Relaxed crystal structures

MgAgSb (I-4c2), relaxed in r2SCANh:
{"group": "I-4c2", "cell": {"a": 9.212, "c": 12.629}, "sites": [["Mg", "16i", 0.0266, 0.2824, 0.1126], ["Ag", "4a", 0, 0, 0.25], ["Ag", "4b", 0, 0, 0], ["Ag", "8e", 0.279, 0.279, 0.25], ["Sb", "16i", 0.0255, 0.2654, 0.3829]]}
